Relaxed crystal structures

Mg3WO6 (P21/c), relaxed in r2SCANh:
{"group": "P2_1/c", "cell": {"a": 5.082, "b": 5.284, "c": 9.068, "beta": 123.8}, "sites": [["Mg", "2a", 0, 0, 0], ["Mg", "4e", 0.2283, 0.0525, 0.7359], ["W", "2d", 0.5, 0, 0.5], ["O", "4e", 0.1323, 0.1764, 0.446], ["O", "4e", 0.2503, 0.6983, 0.4169], ["O", "4e", 0.3928, 0.0745, 0.264]]}

CuMg23W7ReO48 (P1), relaxed in r2SCANh:
{"group": "P1", "cell": {"a": 10.222, "b": 10.562, "c": 7.504, "alpha": 89.91, "beta": 89.88, "gamma": 90}, "sites": [["Cu", "1a", 0.4933, 0.2483, 0.739], ["Re", "1a", 0.5016, 0.4834, 0.5006], ["W", "1a", 0.0007, -0.0115, 0.4924], ["W", "1a", 0.5017, -0.0096, 0.4948], ["W", "1a", 0.0015, 0.488, 0.4921], ["W", "1a", 0.2517, 0.261, -0.0075], ["W", "1a", 0.7509, 0.2615, -0.0105], ["W", "1a", 0.2507, 0.7604, -0.0056], ["W", "1a", 0.75, 0.7595, -0.0046], ["Mg", "1a", -0.0008, 0.0074, -0.0142], ["Mg", "1a", 0.4994, 0.005, -0.0133], ["Mg", "1a", -0.0003, 0.5072, -0.0128], ["Mg", "1a", 0.5003, 0.5057, -0.0132], ["Mg", "1a", 0.2476, 0.2405, 0.4856], ["Mg", "1a", 0.7499, 0.2405, 0.4854], ["Mg", "1a", 0.2498, 0.7426, 0.4863], ["Mg", "1a", 0.7488, 0.742, 0.4857], ["Mg", "1a", 0.2474, 0.0212, 0.7154], ["Mg", "1a", 0.7488, 0.0202, 0.7162], ["Mg", "1a", 0.2443, 0.5256, 0.7162], ["Mg", "1a", 0.7512, 0.5254, 0.7186], ["Mg", "1a", 0.006, 0.2719, 0.7261], ["Mg", "1a", 0.0036, 0.7712, 0.7216], ["Mg", "1a", 0.5035, 0.772, 0.7206], ["Mg", "1a", 0.2563, 0.4771, 0.2232], ["Mg", "1a", 0.7544, 0.4761, 0.2257], ["Mg", "1a", 0.2557, 0.9778, 0.2228], ["Mg", "1a", 0.754, 0.9789, 0.219], ["Mg", "1a", 0.5014, 0.2254, 0.2097], ["Mg", "1a", 0.9982, 0.2269, 0.2124], ["Mg", "1a", 0.4962, 0.7255, 0.2211], ["Mg", "1a", 0.9978, 0.7271, 0.2167], ["O", "1a", 0.3379, 0.0684, 0.4457], ["O", "1a", 0.8376, 0.0659, 0.445], ["O", "1a", 0.3426, 0.5678, 0.4466], ["O", "1a", 0.8386, 0.568, 0.4481], ["O", "1a", 0.3973, 0.3594, 0.0759], ["O", "1a", 0.8973, 0.3583, 0.0726], ["O", "1a", 0.3973, 0.8569, 0.0737], ["O", "1a", 0.8969, 0.8573, 0.0724], ["O", "1a", 0.1498, 0.3929, 0.5694], ["O", "1a", 0.6516, 0.399, 0.5593], ["O", "1a", 0.1474, 0.8916, 0.5716], ["O", "1a", 0.6465, 0.8898, 0.5741], ["O", "1a", 0.0865, 0.1832, 0.9511], ["O", "1a", 0.592, 0.1768, 0.958], ["O", "1a", 0.0877, 0.6821, 0.9466], ["O", "1a", 0.5876, 0.6807, 0.9462], ["O", "1a", 0.4291, 0.3329, 0.4271], ["O", "1a", 0.9282, 0.3279, 0.4336], ["O", "1a", 0.4269, 0.8277, 0.4363], ["O", "1a", 0.9272, 0.8265, 0.4351], ["O", "1a", 0.3448, 0.118, 0.0818], ["O", "1a", 0.8445, 0.1186, 0.0836], ["O", "1a", 0.3439, 0.6172, 0.0848], ["O", "1a", 0.8431, 0.617, 0.0865], ["O", "1a", 0.0907, 0.1321, 0.5842], ["O", "1a", 0.5977, 0.1296, 0.583], ["O", "1a", 0.0945, 0.6319, 0.5841], ["O", "1a", 0.5911, 0.6306, 0.5837], ["O", "1a", 0.1787, 0.423, 0.9329], ["O", "1a", 0.678, 0.4237, 0.9329], ["O", "1a", 0.178, 0.9219, 0.9346], ["O", "1a", 0.6776, 0.9211, 0.935], ["O", "1a", 0.0645, 0.032, 0.2639], ["O", "1a", 0.5632, 0.0321, 0.2639], ["O", "1a", 0.0644, 0.5336, 0.2636], ["O", "1a", 0.5615, 0.5329, 0.2713], ["O", "1a", 0.1849, 0.2868, 0.237], ["O", "1a", 0.6853, 0.2892, 0.2378], ["O", "1a", 0.1845, 0.786, 0.2371], ["O", "1a", 0.6833, 0.7858, 0.2372], ["O", "1a", 0.4346, 0.467, 0.7312], ["O", "1a", 0.9365, 0.4622, 0.7369], ["O", "1a", 0.434, 0.9632, 0.7378], ["O", "1a", 0.9347, 0.9617, 0.737], ["O", "1a", 0.3021, 0.2153, 0.7604], ["O", "1a", 0.814, 0.2173, 0.7615], ["O", "1a", 0.3134, 0.7155, 0.7645], ["O", "1a", 0.813, 0.7151, 0.7648]]}

Mg3WO6 (Pc), relaxed in r2SCANh:
{"group": "Pc", "cell": {"a": 5.108, "b": 5.279, "c": 9.074, "beta": 124.17}, "sites": [["Mg", "2a", 0, 0.205, 0], ["Mg", "2a", 0.2279, 0.2341, 0.7301], ["Mg", "2a", 0.4798, 0.2945, 0.4926], ["W", "2a", 0.7166, 0.2718, 0.2223], ["O", "2a", 0.0897, 0.1153, 0.2687], ["O", "2a", 0.3453, 0.4664, 0.144], ["O", "2a", 0.4402, 0.0142, 0.6305], ["O", "2a", 0.6061, 0.3248, 0.9789], ["O", "2a", 0.8206, 0.1824, 0.4514], ["O", "2a", 0.9235, 0.4054, 0.7819]]}

AgMg23W7ReO48 (P1), relaxed in r2SCANh:
{"group": "P1", "cell": {"a": 10.253, "b": 10.592, "c": 7.524, "alpha": 90.05, "beta": 89.91, "gamma": 90.11}, "sites": [["Ag", "1a", 0.5002, 0.2639, 0.7444], ["Re", "1a", 0.499, 0.4894, 0.4957], ["W", "1a", 0.001, 0.9886, 0.4908], ["W", "1a", 0.5033, 0.9894, 0.4948], ["W", "1a", 0.0023, 0.4879, 0.4926], ["W", "1a", 0.2486, 0.2586, 0.995], ["W", "1a", 0.7532, 0.2601, 0.9931], ["W", "1a", 0.2498, 0.7617, 0.9927], ["W", "1a", 0.7508, 0.7586, 0.9949], ["Mg", "1a", -0.0003, 0.0067, 0.986], ["Mg", "1a", 0.5, 0.0032, 0.9883], ["Mg", "1a", -0.0019, 0.507, 0.9886], ["Mg", "1a", 0.5, 0.5073, 0.9856], ["Mg", "1a", 0.2467, 0.2417, 0.4871], ["Mg", "1a", 0.7511, 0.2416, 0.4858], ["Mg", "1a", 0.249, 0.7432, 0.4852], ["Mg", "1a", 0.7497, 0.7419, 0.4841], ["Mg", "1a", 0.2486, 0.0198, 0.7132], ["Mg", "1a", 0.7498, 0.0173, 0.7148], ["Mg", "1a", 0.2391, 0.5286, 0.7248], ["Mg", "1a", 0.7517, 0.5239, 0.7176], ["Mg", "1a", 0.0064, 0.2719, 0.7279], ["Mg", "1a", 0.003, 0.7716, 0.7199], ["Mg", "1a", 0.5038, 0.7721, 0.7204], ["Mg", "1a", 0.2546, 0.4781, 0.2158], ["Mg", "1a", 0.7537, 0.4766, 0.2281], ["Mg", "1a", 0.258, 0.9772, 0.2271], ["Mg", "1a", 0.7531, 0.9791, 0.216], ["Mg", "1a", 0.5021, 0.2266, 0.2107], ["Mg", "1a", 0.9983, 0.226, 0.2148], ["Mg", "1a", 0.4958, 0.7271, 0.2191], ["Mg", "1a", 0.9977, 0.7273, 0.2172], ["O", "1a", 0.3403, 0.0707, 0.4489], ["O", "1a", 0.8393, 0.0648, 0.4416], ["O", "1a", 0.3429, 0.5715, 0.4364], ["O", "1a", 0.8395, 0.5674, 0.4497], ["O", "1a", 0.3973, 0.3581, 0.0701], ["O", "1a", 0.8968, 0.3585, 0.0765], ["O", "1a", 0.3966, 0.8572, 0.0735], ["O", "1a", 0.8977, 0.8562, 0.0713], ["O", "1a", 0.1506, 0.3951, 0.5715], ["O", "1a", 0.6489, 0.4027, 0.5552], ["O", "1a", 0.1482, 0.8926, 0.569], ["O", "1a", 0.6454, 0.8863, 0.5759], ["O", "1a", 0.0821, 0.184, 0.9571], ["O", "1a", 0.5998, 0.168, 0.9748], ["O", "1a", 0.0885, 0.6805, 0.9451], ["O", "1a", 0.5882, 0.6808, 0.9436], ["O", "1a", 0.4274, 0.3381, 0.4228], ["O", "1a", 0.9293, 0.328, 0.4357], ["O", "1a", 0.426, 0.8285, 0.4346], ["O", "1a", 0.9275, 0.8256, 0.4357], ["O", "1a", 0.3442, 0.1183, 0.0825], ["O", "1a", 0.8473, 0.1187, 0.0868], ["O", "1a", 0.3436, 0.6179, 0.079], ["O", "1a", 0.8428, 0.6164, 0.0873], ["O", "1a", 0.0873, 0.133, 0.5818], ["O", "1a", 0.6069, 0.1229, 0.5755], ["O", "1a", 0.0946, 0.6323, 0.5845], ["O", "1a", 0.5915, 0.6333, 0.5773], ["O", "1a", 0.1773, 0.4226, 0.9385], ["O", "1a", 0.6767, 0.4206, 0.9314], ["O", "1a", 0.1776, 0.9218, 0.9322], ["O", "1a", 0.6792, 0.9198, 0.9356], ["O", "1a", 0.0667, 0.03, 0.2638], ["O", "1a", 0.5616, 0.0281, 0.2635], ["O", "1a", 0.0639, 0.5336, 0.2648], ["O", "1a", 0.5612, 0.5351, 0.2673], ["O", "1a", 0.1847, 0.2864, 0.2391], ["O", "1a", 0.6862, 0.2914, 0.2407], ["O", "1a", 0.1844, 0.7859, 0.2351], ["O", "1a", 0.6837, 0.7852, 0.2358], ["O", "1a", 0.4309, 0.4819, 0.7265], ["O", "1a", 0.9369, 0.4619, 0.7378], ["O", "1a", 0.4356, 0.965, 0.7382], ["O", "1a", 0.9355, 0.961, 0.7362], ["O", "1a", 0.2872, 0.2124, 0.7627], ["O", "1a", 0.8141, 0.2177, 0.7638], ["O", "1a", 0.3121, 0.7194, 0.7623], ["O", "1a", 0.8135, 0.7136, 0.7653]]}

Mg23AuW7ReO48 (P1), relaxed in r2SCANh:
{"group": "P1", "cell": {"a": 10.261, "b": 10.592, "c": 7.53, "alpha": 89.91, "beta": 89.69, "gamma": 90}, "sites": [["Au", "1a", 0.4792, 0.2428, 0.7583], ["Re", "1a", 0.5014, 0.4875, 0.5002], ["W", "1a", -0.0002, 0.9885, 0.49], ["W", "1a", 0.5023, 0.9877, 0.4934], ["W", "1a", 0.0019, 0.4876, 0.491], ["W", "1a", 0.2502, 0.2619, 0.9953], ["W", "1a", 0.7552, 0.2624, 0.9919], ["W", "1a", 0.2499, 0.7603, 0.9937], ["W", "1a", 0.7509, 0.7587, 0.9957], ["Mg", "1a", -0.0003, 0.0072, 0.9855], ["Mg", "1a", 0.5004, 0.0028, 0.988], ["Mg", "1a", 1.0004, 0.5079, 0.9874], ["Mg", "1a", 0.4999, 0.5057, 0.9871], ["Mg", "1a", 0.2446, 0.2394, 0.4836], ["Mg", "1a", 0.7508, 0.2414, 0.4863], ["Mg", "1a", 0.249, 0.7436, 0.4846], ["Mg", "1a", 0.7491, 0.7418, 0.4842], ["Mg", "1a", 0.2474, 0.0162, 0.7142], ["Mg", "1a", 0.7494, 0.0175, 0.7142], ["Mg", "1a", 0.2421, 0.5289, 0.7145], ["Mg", "1a", 0.7524, 0.5246, 0.7184], ["Mg", "1a", 0.0087, 0.2719, 0.7309], ["Mg", "1a", 0.0027, 0.7714, 0.7188], ["Mg", "1a", 0.5046, 0.7711, 0.7234], ["Mg", "1a", 0.2583, 0.4789, 0.2262], ["Mg", "1a", 0.7537, 0.4773, 0.2292], ["Mg", "1a", 0.2568, 0.9779, 0.2204], ["Mg", "1a", 0.7537, 0.9795, 0.2159], ["Mg", "1a", 0.5035, 0.2274, 0.2133], ["Mg", "1a", 0.9976, 0.225, 0.2133], ["Mg", "1a", 0.4964, 0.7259, 0.2182], ["Mg", "1a", 0.9975, 0.7276, 0.2175], ["O", "1a", 0.3393, 0.0692, 0.446], ["O", "1a", 0.8377, 0.0643, 0.4418], ["O", "1a", 0.3432, 0.5717, 0.4433], ["O", "1a", 0.8397, 0.5683, 0.4492], ["O", "1a", 0.395, 0.3622, 0.0846], ["O", "1a", 0.8985, 0.359, 0.0742], ["O", "1a", 0.3966, 0.8571, 0.0733], ["O", "1a", 0.8968, 0.8567, 0.0716], ["O", "1a", 0.1512, 0.3949, 0.5653], ["O", "1a", 0.6503, 0.4021, 0.5568], ["O", "1a", 0.1468, 0.8921, 0.57], ["O", "1a", 0.6453, 0.8869, 0.5747], ["O", "1a", 0.0828, 0.1849, 0.96], ["O", "1a", 0.6019, 0.1684, 0.9768], ["O", "1a", 0.0882, 0.682, 0.9453], ["O", "1a", 0.5883, 0.6804, 0.9469], ["O", "1a", 0.4276, 0.3382, 0.4274], ["O", "1a", 0.9283, 0.3294, 0.4326], ["O", "1a", 0.4267, 0.8283, 0.4336], ["O", "1a", 0.9264, 0.8256, 0.4354], ["O", "1a", 0.346, 0.1199, 0.079], ["O", "1a", 0.8474, 0.1193, 0.0868], ["O", "1a", 0.3434, 0.6181, 0.0818], ["O", "1a", 0.8434, 0.6164, 0.0873], ["O", "1a", 0.0828, 0.1342, 0.577], ["O", "1a", 0.6055, 0.1241, 0.5773], ["O", "1a", 0.0942, 0.6323, 0.5831], ["O", "1a", 0.5925, 0.633, 0.5813], ["O", "1a", 0.1803, 0.4226, 0.9299], ["O", "1a", 0.6777, 0.4218, 0.9327], ["O", "1a", 0.1782, 0.9224, 0.9351], ["O", "1a", 0.6785, 0.9196, 0.9343], ["O", "1a", 0.0661, 0.029, 0.2631], ["O", "1a", 0.5626, 0.029, 0.2643], ["O", "1a", 0.0651, 0.5336, 0.2631], ["O", "1a", 0.5613, 0.5357, 0.2708], ["O", "1a", 0.1834, 0.2861, 0.2358], ["O", "1a", 0.6872, 0.2925, 0.2406], ["O", "1a", 0.1841, 0.7858, 0.2357], ["O", "1a", 0.6835, 0.7855, 0.2361], ["O", "1a", 0.4327, 0.4794, 0.7294], ["O", "1a", 0.9381, 0.4615, 0.7369], ["O", "1a", 0.4348, 0.9626, 0.7371], ["O", "1a", 0.9351, 0.9611, 0.7363], ["O", "1a", 0.2754, 0.2089, 0.7567], ["O", "1a", 0.815, 0.2185, 0.7635], ["O", "1a", 0.3124, 0.719, 0.7633], ["O", "1a", 0.8135, 0.7136, 0.766]]}

Mg23RuW8O48 (P1), relaxed in r2SCANh:
{"group": "P1", "cell": {"a": 10.227, "b": 10.572, "c": 7.5, "alpha": 89.95, "beta": 89.91, "gamma": 90}, "sites": [["Ru", "1a", 0.2502, 0.2401, 0.4953], ["W", "1a", 0.0013, 0.4926, 0.4944], ["W", "1a", 0.5043, 0.4917, 0.4944], ["W", "1a", -0.0004, 0.9885, 0.4934], ["W", "1a", 0.5027, 0.9879, 0.4899], ["W", "1a", 0.2477, 0.2609, 0.9943], ["W", "1a", 0.7495, 0.2607, 0.9951], ["W", "1a", 0.2519, 0.7592, 0.9965], ["W", "1a", 0.7511, 0.7608, 0.9929], ["Mg", "1a", -0.0009, 0.0087, 0.9873], ["Mg", "1a", 0.5002, 0.0077, 0.985], ["Mg", "1a", 0.0009, 0.5068, 0.988], ["Mg", "1a", 0.4991, 0.5063, 0.9872], ["Mg", "1a", 0.7485, 0.2427, 0.486], ["Mg", "1a", 0.2496, 0.7442, 0.4875], ["Mg", "1a", 0.7507, 0.7428, 0.4859], ["Mg", "1a", 0.2499, 0.0209, 0.7204], ["Mg", "1a", 0.7475, 0.0245, 0.7152], ["Mg", "1a", 0.2518, 0.5245, 0.7141], ["Mg", "1a", 0.7498, 0.5235, 0.7184], ["Mg", "1a", 0.4953, 0.2257, 0.2168], ["Mg", "1a", 0.995, 0.226, 0.2229], ["Mg", "1a", 0.4994, 0.7268, 0.2156], ["Mg", "1a", 0.999, 0.7266, 0.2138], ["Mg", "1a", -0.0002, 0.2726, 0.723], ["Mg", "1a", 0.5019, 0.2715, 0.7223], ["Mg", "1a", 0.0061, 0.774, 0.7305], ["Mg", "1a", 0.5048, 0.7738, 0.7273], ["Mg", "1a", 0.2575, 0.4755, 0.238], ["Mg", "1a", 0.7555, 0.4782, 0.2223], ["Mg", "1a", 0.2524, 0.9795, 0.221], ["Mg", "1a", 0.7554, 0.9772, 0.2248], ["O", "1a", 0.3428, 0.0697, 0.4416], ["O", "1a", 0.837, 0.0692, 0.4465], ["O", "1a", 0.3403, 0.5716, 0.4514], ["O", "1a", 0.8378, 0.5691, 0.4436], ["O", "1a", 0.0854, 0.1821, 0.9446], ["O", "1a", 0.5865, 0.1831, 0.9461], ["O", "1a", 0.0884, 0.6818, 0.9488], ["O", "1a", 0.588, 0.6816, 0.9477], ["O", "1a", 0.3951, 0.3574, 0.073], ["O", "1a", 0.8971, 0.357, 0.0733], ["O", "1a", 0.3985, 0.8568, 0.07], ["O", "1a", 0.8982, 0.8575, 0.069], ["O", "1a", 0.1521, 0.3991, 0.5577], ["O", "1a", 0.6489, 0.394, 0.5703], ["O", "1a", 0.1487, 0.8948, 0.5724], ["O", "1a", 0.6505, 0.894, 0.569], ["O", "1a", 0.4251, 0.3335, 0.4309], ["O", "1a", 0.9268, 0.3298, 0.4373], ["O", "1a", 0.4276, 0.8287, 0.4318], ["O", "1a", 0.9275, 0.8295, 0.4291], ["O", "1a", 0.1763, 0.4191, 0.9244], ["O", "1a", 0.6781, 0.4225, 0.9343], ["O", "1a", 0.1764, 0.9209, 0.9354], ["O", "1a", 0.6773, 0.9211, 0.9307], ["O", "1a", 0.3424, 0.1173, 0.0809], ["O", "1a", 0.8419, 0.1174, 0.085], ["O", "1a", 0.3417, 0.6157, 0.0877], ["O", "1a", 0.8435, 0.6174, 0.082], ["O", "1a", 0.0891, 0.1362, 0.5792], ["O", "1a", 0.5912, 0.134, 0.5823], ["O", "1a", 0.0917, 0.6358, 0.5866], ["O", "1a", 0.5934, 0.6351, 0.5866], ["O", "1a", 0.0627, 0.0341, 0.2637], ["O", "1a", 0.5659, 0.0328, 0.2599], ["O", "1a", 0.0648, 0.5348, 0.2619], ["O", "1a", 0.5649, 0.5351, 0.2632], ["O", "1a", 0.3125, 0.2127, 0.7624], ["O", "1a", 0.8114, 0.2164, 0.7643], ["O", "1a", 0.3139, 0.7162, 0.7657], ["O", "1a", 0.8143, 0.7169, 0.7625], ["O", "1a", 0.1825, 0.2844, 0.236], ["O", "1a", 0.6825, 0.2873, 0.237], ["O", "1a", 0.1853, 0.7882, 0.2384], ["O", "1a", 0.6857, 0.7873, 0.236], ["O", "1a", 0.4361, 0.4612, 0.7378], ["O", "1a", 0.9365, 0.463, 0.7377], ["O", "1a", 0.4359, 0.9611, 0.7356], ["O", "1a", 0.9351, 0.9645, 0.7363]]}

AgMg23W7TcO48 (P1), relaxed in r2SCANh:
{"group": "P1", "cell": {"a": 10.251, "b": 10.59, "c": 7.517, "alpha": 90.02, "beta": 89.92, "gamma": 90.13}, "sites": [["Ag", "1a", 0.5009, 0.2669, 0.7396], ["Tc", "1a", 0.499, 0.489, 0.4954], ["W", "1a", 0.001, 0.9882, 0.491], ["W", "1a", 0.5032, 0.989, 0.4951], ["W", "1a", 0.002, 0.4878, 0.4927], ["W", "1a", 0.2487, 0.2591, 0.9947], ["W", "1a", 0.7534, 0.2602, 0.9925], ["W", "1a", 0.2501, 0.7615, 0.9933], ["W", "1a", 0.7507, 0.7586, 0.9946], ["Mg", "1a", -0.0003, 0.0067, 0.9863], ["Mg", "1a", 0.5001, 0.0033, 0.988], ["Mg", "1a", -0.0017, 0.5071, 0.9881], ["Mg", "1a", 0.5, 0.5077, 0.9862], ["Mg", "1a", 0.2465, 0.2411, 0.487], ["Mg", "1a", 0.7512, 0.2409, 0.4853], ["Mg", "1a", 0.2488, 0.7431, 0.4854], ["Mg", "1a", 0.7497, 0.7414, 0.4838], ["Mg", "1a", 0.2486, 0.0198, 0.7137], ["Mg", "1a", 0.7497, 0.0169, 0.7151], ["Mg", "1a", 0.2407, 0.5282, 0.7217], ["Mg", "1a", 0.7503, 0.5244, 0.7164], ["Mg", "1a", 0.0063, 0.2717, 0.7268], ["Mg", "1a", 0.0033, 0.7715, 0.7206], ["Mg", "1a", 0.5035, 0.7704, 0.7185], ["Mg", "1a", 0.2555, 0.4779, 0.2182], ["Mg", "1a", 0.7527, 0.477, 0.2278], ["Mg", "1a", 0.2576, 0.9776, 0.2256], ["Mg", "1a", 0.753, 0.9787, 0.2159], ["Mg", "1a", 0.5023, 0.2265, 0.2103], ["Mg", "1a", 0.9983, 0.2261, 0.215], ["Mg", "1a", 0.4959, 0.7264, 0.2207], ["Mg", "1a", 0.9978, 0.7272, 0.2166], ["O", "1a", 0.3402, 0.07, 0.4485], ["O", "1a", 0.8393, 0.0645, 0.4418], ["O", "1a", 0.3422, 0.5708, 0.4384], ["O", "1a", 0.8389, 0.5666, 0.4489], ["O", "1a", 0.3975, 0.3584, 0.071], ["O", "1a", 0.8969, 0.3586, 0.0761], ["O", "1a", 0.3967, 0.8571, 0.0744], ["O", "1a", 0.8976, 0.8563, 0.0716], ["O", "1a", 0.1505, 0.3945, 0.5711], ["O", "1a", 0.6481, 0.4015, 0.5556], ["O", "1a", 0.148, 0.8922, 0.57], ["O", "1a", 0.6456, 0.8859, 0.5757], ["O", "1a", 0.0825, 0.1841, 0.9565], ["O", "1a", 0.599, 0.1692, 0.9729], ["O", "1a", 0.0883, 0.6811, 0.9459], ["O", "1a", 0.5882, 0.681, 0.9432], ["O", "1a", 0.4279, 0.3376, 0.4235], ["O", "1a", 0.9295, 0.3273, 0.4361], ["O", "1a", 0.4263, 0.8274, 0.4361], ["O", "1a", 0.9277, 0.8253, 0.4356], ["O", "1a", 0.3444, 0.1186, 0.0823], ["O", "1a", 0.8469, 0.1188, 0.0867], ["O", "1a", 0.3435, 0.6179, 0.0805], ["O", "1a", 0.8427, 0.6165, 0.0872], ["O", "1a", 0.0881, 0.1325, 0.5822], ["O", "1a", 0.6068, 0.1224, 0.5767], ["O", "1a", 0.0943, 0.632, 0.5846], ["O", "1a", 0.5933, 0.6324, 0.5775], ["O", "1a", 0.1778, 0.4226, 0.9371], ["O", "1a", 0.6767, 0.4209, 0.9314], ["O", "1a", 0.1779, 0.9221, 0.9332], ["O", "1a", 0.6793, 0.9202, 0.9361], ["O", "1a", 0.0666, 0.0303, 0.2639], ["O", "1a", 0.5618, 0.0283, 0.2637], ["O", "1a", 0.0639, 0.5334, 0.2647], ["O", "1a", 0.5606, 0.5356, 0.2669], ["O", "1a", 0.1848, 0.2865, 0.2391], ["O", "1a", 0.6862, 0.2915, 0.2407], ["O", "1a", 0.1844, 0.7861, 0.2358], ["O", "1a", 0.6836, 0.7852, 0.2358], ["O", "1a", 0.4319, 0.4822, 0.7274], ["O", "1a", 0.9364, 0.462, 0.7375], ["O", "1a", 0.4355, 0.9647, 0.7382], ["O", "1a", 0.9355, 0.9611, 0.7365], ["O", "1a", 0.289, 0.2125, 0.7626], ["O", "1a", 0.8142, 0.2177, 0.7634], ["O", "1a", 0.3119, 0.7189, 0.7628], ["O", "1a", 0.8139, 0.7139, 0.7652]]}

Mg23SnW7MoO48 (P1), relaxed in r2SCANh:
{"group": "P1", "cell": {"a": 10.267, "b": 10.563, "c": 7.529, "alpha": 90.07, "beta": 89.83, "gamma": 89.91}, "sites": [["Sn", "1a", 0.5016, 0.2765, 0.7106], ["Mo", "1a", 0.4992, 0.5044, 0.4887], ["W", "1a", 0.0018, 0.9859, 0.4917], ["W", "1a", 0.4984, 0.9803, 0.4856], ["W", "1a", -0.0015, 0.4883, 0.4951], ["W", "1a", 0.2451, 0.2596, 1.0069], ["W", "1a", 0.7562, 0.2621, 0.9908], ["W", "1a", 0.2516, 0.7609, 0.989], ["W", "1a", 0.7554, 0.7632, 0.9927], ["Mg", "1a", -0.0011, 0.0093, 0.9824], ["Mg", "1a", 0.4996, 0.0122, 0.9818], ["Mg", "1a", -0.0027, 0.5056, 0.9866], ["Mg", "1a", 0.5001, 0.5073, 0.993], ["Mg", "1a", 0.2456, 0.2412, 0.4877], ["Mg", "1a", 0.75, 0.2433, 0.481], ["Mg", "1a", 0.2476, 0.7383, 0.4835], ["Mg", "1a", 0.7517, 0.741, 0.4821], ["Mg", "1a", 0.2478, 0.0209, 0.7133], ["Mg", "1a", 0.7495, 0.0216, 0.7119], ["Mg", "1a", 0.246, 0.518, 0.7185], ["Mg", "1a", 0.7456, 0.5193, 0.7235], ["Mg", "1a", 0.0017, 0.2697, 0.7162], ["Mg", "1a", 0.0053, 0.7706, 0.7224], ["Mg", "1a", 0.5081, 0.7729, 0.7351], ["Mg", "1a", 0.2513, 0.4824, 0.2143], ["Mg", "1a", 0.7497, 0.4783, 0.2122], ["Mg", "1a", 0.2537, 0.9759, 0.2202], ["Mg", "1a", 0.7546, 0.9831, 0.2169], ["Mg", "1a", 0.5001, 0.2336, 0.222], ["Mg", "1a", 0.9896, 0.224, 0.223], ["Mg", "1a", 0.5037, 0.7307, 0.201], ["Mg", "1a", 1.0006, 0.7271, 0.213], ["O", "1a", 0.3382, 0.0645, 0.4473], ["O", "1a", 0.8396, 0.0651, 0.4456], ["O", "1a", 0.3313, 0.5593, 0.4405], ["O", "1a", 0.8363, 0.5632, 0.4455], ["O", "1a", 0.3919, 0.3598, 0.0837], ["O", "1a", 0.901, 0.359, 0.081], ["O", "1a", 0.3982, 0.8602, 0.0642], ["O", "1a", 0.9013, 0.858, 0.0672], ["O", "1a", 0.1442, 0.3891, 0.5771], ["O", "1a", 0.6441, 0.3875, 0.5845], ["O", "1a", 0.1485, 0.8887, 0.5706], ["O", "1a", 0.6459, 0.8901, 0.5703], ["O", "1a", 0.0899, 0.1821, 0.9393], ["O", "1a", 0.5763, 0.1911, 0.9346], ["O", "1a", 0.0901, 0.6811, 0.9458], ["O", "1a", 0.5907, 0.6855, 0.9488], ["O", "1a", 0.4265, 0.3197, 0.4522], ["O", "1a", 0.9288, 0.3242, 0.443], ["O", "1a", 0.4275, 0.8237, 0.4237], ["O", "1a", 0.93, 0.8241, 0.4322], ["O", "1a", 0.3418, 0.1183, 0.0869], ["O", "1a", 0.8516, 0.1164, 0.0886], ["O", "1a", 0.3446, 0.6203, 0.0812], ["O", "1a", 0.8451, 0.6207, 0.0858], ["O", "1a", 0.0946, 0.1284, 0.5845], ["O", "1a", 0.5946, 0.1304, 0.5812], ["O", "1a", 0.0936, 0.6294, 0.587], ["O", "1a", 0.5977, 0.6327, 0.591], ["O", "1a", 0.1774, 0.4224, 0.941], ["O", "1a", 0.6758, 0.4276, 0.9432], ["O", "1a", 0.1775, 0.9223, 0.9321], ["O", "1a", 0.6788, 0.9254, 0.9331], ["O", "1a", 0.0658, 0.031, 0.265], ["O", "1a", 0.5626, 0.0346, 0.2635], ["O", "1a", 0.0632, 0.5336, 0.2674], ["O", "1a", 0.5645, 0.546, 0.2591], ["O", "1a", 0.178, 0.2826, 0.2398], ["O", "1a", 0.6844, 0.2898, 0.2377], ["O", "1a", 0.1868, 0.7866, 0.2338], ["O", "1a", 0.6881, 0.7928, 0.235], ["O", "1a", 0.4321, 0.46, 0.7475], ["O", "1a", 0.9328, 0.4635, 0.7386], ["O", "1a", 0.4356, 0.9616, 0.7311], ["O", "1a", 0.9356, 0.96, 0.7339], ["O", "1a", 0.3148, 0.2136, 0.7662], ["O", "1a", 0.8131, 0.2101, 0.7624], ["O", "1a", 0.3154, 0.7157, 0.7606], ["O", "1a", 0.8143, 0.7172, 0.7635]]}
